Relaxed structures: R-3m NaHF2(01-12) on Fm-3m MgS(100)

5 cells of NaHF2(01-12) on 6 of MgS(100), with [4-3-11] along [01-3]; the film is strained by −1.1% and −2.5% in the plane and +2.0% along its normal. The learned potential PET-MAD placed the film on the substrate, for up to three pairs of terminations. DFT then relaxed up to 6 Å on each side of the interface, with the rest of the substrate held and the rest of the film rigid, and the same atoms of each slab alone.

The interface (70 F, 35 H, 42 Mg, 35 Na and 42 S atoms), relaxed in r2SCAN+rVV10:
224
Lattice="3.6629 7.3259 0 -7.3259 7.3259 0 0 0 50.4" pbc="T T F"
S -1.833 5.491 7.547
S 1.83 5.491 7.547
S -5.496 9.153 7.547
S -1.833 9.153 7.547
S 1.83 9.153 7.547
S -1.833 12.816 7.547
Mg -0.003 3.662 7.73
Mg -3.666 7.325 7.73
Mg -0.003 7.325 7.73
Mg 3.66 7.325 7.73
Mg -3.666 10.988 7.73
Mg -0.003 10.988 7.73
S -0.001 3.66 10.238
Mg -1.832 5.494 10.158
Mg 1.831 5.494 10.158
S -3.664 7.323 10.238
S -0.001 7.323 10.238
S 3.662 7.323 10.238
Mg -5.495 9.156 10.158
Mg -1.832 9.156 10.158
Mg 1.831 9.156 10.158
S -3.664 10.986 10.238
S -0.001 10.986 10.238
Mg -1.832 12.819 10.158
Mg 0 0 12.802
S -1.831 1.832 12.802
Mg -3.663 3.663 12.802
Mg 0 3.663 12.802
S -5.494 5.494 12.802
S -1.831 5.494 12.802
S 1.832 5.494 12.802
Mg -3.663 7.326 12.802
Mg 0 7.326 12.802
S -5.494 9.157 12.802
S -1.832 9.157 12.802
Mg -3.663 10.989 12.802
S 0 0 15.392
Mg -1.831 1.832 15.392
S -3.663 3.663 15.392
S 0 3.663 15.392
Mg -5.494 5.494 15.392
Mg -1.831 5.494 15.392
Mg 1.832 5.494 15.392
S -3.663 7.326 15.392
S 0 7.326 15.392
Mg -5.494 9.157 15.392
Mg -1.832 9.157 15.392
S -3.663 10.989 15.392
Mg 0 0 17.982
S -1.831 1.832 17.982
Mg -3.663 3.663 17.982
Mg 0 3.663 17.982
S -5.494 5.494 17.982
S -1.831 5.494 17.982
S 1.832 5.494 17.982
Mg -3.663 7.326 17.982
Mg 0 7.326 17.982
S -5.494 9.157 17.982
S -1.832 9.157 17.982
Mg -3.663 10.989 17.982
Mg -1.831 5.492 20.535
S -7.309 7.332 20.508
S 0.019 3.631 20.592
Mg -5.468 5.472 20.596
Mg 1.796 5.511 20.623
S -0.006 7.349 20.574
S -3.682 7.354 20.565
Mg 1.823 9.149 20.621
Mg -5.476 9.175 20.599
Mg -1.85 9.183 20.63
S -3.692 11.014 20.601
S 0 10.966 20.59
Mg -3.639 14.621 22.925
S -1.836 5.473 22.999
Mg -3.628 7.278 23.122
Mg -3.591 3.609 23.221
Mg -0.006 3.691 23.167
S -5.49 5.529 23.18
S 1.812 5.574 23.244
Mg -0.108 7.362 23.178
S -1.891 9.23 23.229
Mg -3.702 11.103 23.189
S 1.886 9.055 23.285
S -5.497 9.134 23.389
F -0.184 3.778 25.171
F -3.483 6.972 25.19
F -0.421 7.271 25.215
F -3.351 3.744 25.256
F -3.619 11.344 25.264
Na -1.784 5.468 25.654
H -4.435 7.271 25.847
Na -3.512 9.266 25.762
Na -1.533 12.138 25.839
H -3.838 12.446 25.816
Na 0.306 1.716 25.871
H -2.651 2.785 25.905
H 0.608 4.387 25.921
Na 1.562 7.021 25.94
H -1.007 8.174 25.928
F -3.76 13.371 26.331
F -5.184 7.653 26.506
F -2.137 2.197 26.556
F -1.495 8.814 26.572
F 1.141 4.872 26.659
F -1.852 5.558 27.935
F -3.982 9.943 28
F -1.113 11.508 28.003
F 0.253 1.221 28.124
F 1.178 7.097 28.204
Na -2.659 3.517 28.534
H -2.315 6.476 28.515
Na -1.885 9.434 28.649
H -4.438 10.852 28.567
H -1.526 12.377 28.614
Na -4.07 13.759 28.613
H -0.162 2.128 28.652
Na 0.286 5.096 28.676
Na -4.916 8.022 28.679
H 0.698 7.988 28.684
F -2.75 7.328 29.069
F -0.551 3.067 29.151
F -5.624 5.931 29.171
F 0.197 8.876 29.202
F -4.857 11.704 29.159
F -2.804 3.862 30.893
F 0.126 5.327 30.893
F 3.057 6.792 30.893
F -5.002 8.257 30.893
F -2.071 9.723 30.893
Na -0.676 3.317 31.388
H -3.243 4.782 31.388
Na 2.254 4.782 31.388
Na -5.805 6.247 31.388
H -0.312 6.247 31.388
Na -2.874 7.712 31.388
H 2.618 7.712 31.388
H -5.441 9.177 31.388
Na 0.056 9.178 31.388
H -2.51 10.642 31.388
F -3.678 5.703 31.883
F -0.748 7.169 31.883
F 2.182 8.634 31.883
F -5.876 10.099 31.883
F -2.946 11.564 31.883
F -0.836 3.589 33.626
F 2.094 5.055 33.626
F -5.964 6.52 33.626
F -3.034 7.985 33.626
F -0.104 9.45 33.626
Na 1.291 3.045 34.12
H -1.275 4.509 34.12
Na -3.837 5.975 34.12
H 1.655 5.974 34.12
H -6.403 7.439 34.12
Na -0.907 7.44 34.12
H -3.473 8.905 34.12
Na 2.024 8.905 34.12
H -0.543 10.37 34.12
Na -3.104 11.836 34.12
F 0.487 1.036 34.615
F -1.71 5.431 34.615
F 1.22 6.896 34.615
F -3.908 9.827 34.615
F -0.978 11.292 34.615
F -1.799 1.852 36.358
F 1.131 3.317 36.358
F -3.997 6.247 36.358
F -1.066 7.713 36.358
F -3.264 12.108 36.358
Na 0.328 1.307 36.853
H -2.238 2.772 36.853
H 0.692 4.237 36.853
Na -1.869 5.702 36.853
H -4.436 7.167 36.853
Na 1.061 7.168 36.853
H -1.505 8.632 36.853
Na -4.067 10.098 36.853
Na -1.137 11.563 36.853
H -3.703 13.028 36.853
F -2.673 3.693 37.347
F 0.257 5.159 37.347
F 3.188 6.624 37.347
F -4.871 8.089 37.347
F -1.941 9.554 37.347
F 0.192 1.604 39.091
F -2.006 6 39.091
F 0.925 7.465 39.091
F -4.204 10.395 39.091
F -1.273 11.86 39.091
H -0.263 2.51 39.587
Na -2.83 3.983 39.629
H -5.391 5.44 39.587
Na 0.1 5.448 39.629
H -2.46 6.905 39.587
Na 3.03 6.913 39.629
Na -5.028 8.378 39.629
H 0.47 8.37 39.587
Na -2.098 9.843 39.629
H -4.658 11.301 39.587
F -0.714 3.413 40.094
F 2.216 4.879 40.094
F -5.842 6.344 40.094
F -2.912 7.809 40.094
F 0.019 9.274 40.094
F -2.948 4.223 41.926
F -0.018 5.688 41.926
F 2.913 7.153 41.926
F -5.146 8.618 41.926
F -2.215 10.084 41.926
Na -0.826 3.642 42.327
Na 2.104 5.107 42.327
Na -5.954 6.572 42.327
Na -3.024 8.037 42.327
Na -0.094 9.503 42.327
H -3.433 5.19 42.414
H -0.503 6.655 42.414
H 2.428 8.121 42.414
H -5.631 9.586 42.414
H -2.7 11.051 42.414
F -1.678 1.683 42.848
F 1.252 3.148 42.848
F -3.876 6.078 42.848
F -0.946 7.544 42.848
F -3.143 11.939 42.848

The strained slab of R-3m NaHF2(01-12) alone (70 F, 35 H and 35 Na atoms), relaxed in r2SCAN+rVV10:
140
Lattice="3.6629 7.3259 0 -7.3259 7.3259 0 0 0 30.72" pbc="T T F"
F 1.333 2.908 6.634
F -3.796 5.838 6.634
F -0.865 7.303 6.634
F 2.065 8.769 6.634
F -3.063 11.699 6.635
H -2.039 2.325 7.07
H 0.891 3.79 7.07
H -4.237 6.72 7.069
H -1.307 8.185 7.07
H -3.504 12.581 7.069
Na -1.713 5.335 7.163
Na 1.218 6.801 7.163
Na -6.841 8.266 7.163
Na -3.91 9.731 7.163
Na -0.98 11.196 7.163
F -2.526 3.3 7.566
F 0.404 4.765 7.566
F -4.724 7.695 7.566
F -1.793 9.16 7.566
F -3.991 13.556 7.566
F 0.368 1.177 9.388
F -1.83 5.572 9.388
F 1.101 7.038 9.388
F -4.027 9.968 9.388
F -1.097 11.433 9.388
H -0.086 2.086 9.895
Na -2.645 3.541 9.857
Na 0.285 5.007 9.857
H -2.285 6.481 9.895
Na 3.216 6.472 9.857
Na -4.843 7.937 9.857
H 0.646 7.947 9.895
Na -1.912 9.402 9.857
H -4.481 10.877 9.895
H -1.551 12.343 9.895
F -0.538 2.992 10.388
F -5.666 5.922 10.388
F -2.736 7.388 10.388
F 0.194 8.853 10.388
F -4.934 11.783 10.388
F -2.796 3.83 12.135
F 0.134 5.295 12.135
F 3.064 6.76 12.135
F -4.994 8.225 12.135
F -2.064 9.691 12.135
Na -0.669 3.285 12.629
H -3.235 4.75 12.629
Na 2.261 4.75 12.629
Na -5.797 6.215 12.629
H -0.305 6.215 12.629
Na -2.867 7.681 12.629
H 2.625 7.68 12.629
H -5.433 9.145 12.629
Na 0.064 9.146 12.629
H -2.503 10.61 12.629
F -3.671 5.671 13.124
F -0.74 7.137 13.124
F 2.19 8.602 13.124
F -5.868 10.067 13.124
F -2.938 11.532 13.124
F -0.829 3.558 14.867
F 2.102 5.023 14.867
F -5.957 6.488 14.867
F -3.026 7.953 14.867
F -0.096 9.418 14.867
Na 1.299 3.013 15.362
H -1.268 4.477 15.362
Na -3.829 5.943 15.362
H 1.663 5.942 15.362
H -6.396 7.408 15.362
Na -0.899 7.408 15.362
H -3.465 8.873 15.362
Na 2.031 8.873 15.362
H -0.535 10.338 15.362
Na -3.097 11.804 15.362
F 0.495 1.004 15.857
F -1.703 5.399 15.857
F 1.227 6.864 15.857
F -3.901 9.795 15.857
F -0.97 11.26 15.857
F -1.791 1.82 17.599
F 1.139 3.285 17.599
F -3.989 6.215 17.599
F -1.059 7.681 17.599
F -3.257 12.076 17.599
Na 0.336 1.275 18.094
H -2.23 2.74 18.094
H 0.7 4.205 18.094
Na -1.862 5.671 18.094
H -4.428 7.135 18.094
Na 1.069 7.136 18.094
H -1.498 8.601 18.094
Na -4.059 10.066 18.094
Na -1.129 11.531 18.094
H -3.696 12.996 18.094
F -2.666 3.662 18.589
F 0.265 5.127 18.589
F 3.195 6.592 18.589
F -4.863 8.057 18.589
F -1.933 9.522 18.589
F 0.2 1.572 20.333
F -1.998 5.968 20.333
F 0.932 7.433 20.333
F -4.196 10.363 20.333
F -1.266 11.829 20.333
H -0.255 2.478 20.828
H -5.383 5.408 20.828
H -2.453 6.873 20.828
H 0.478 8.338 20.828
H -4.651 11.269 20.828
Na -2.823 3.951 20.87
Na 0.108 5.416 20.87
Na 3.038 6.881 20.87
Na -5.02 8.346 20.87
Na -2.09 9.811 20.87
F -0.707 3.381 21.336
F 2.224 4.847 21.336
F -5.835 6.312 21.336
F -2.904 7.777 21.336
F 0.026 9.242 21.336
F -2.94 4.191 23.167
F -0.01 5.656 23.167
F 2.92 7.121 23.167
F -5.138 8.586 23.167
F -2.208 10.052 23.167
Na -0.818 3.61 23.568
Na 2.112 5.075 23.568
Na -5.947 6.54 23.568
Na -3.016 8.006 23.568
Na -0.086 9.471 23.568
H -3.425 5.158 23.655
H -0.495 6.623 23.655
H 2.435 8.089 23.655
H -5.623 9.554 23.655
H -2.693 11.019 23.655
F 1.26 3.116 24.09
F -3.869 6.046 24.09
F -0.938 7.512 24.09
F 1.992 8.977 24.09
F -3.136 11.907 24.09
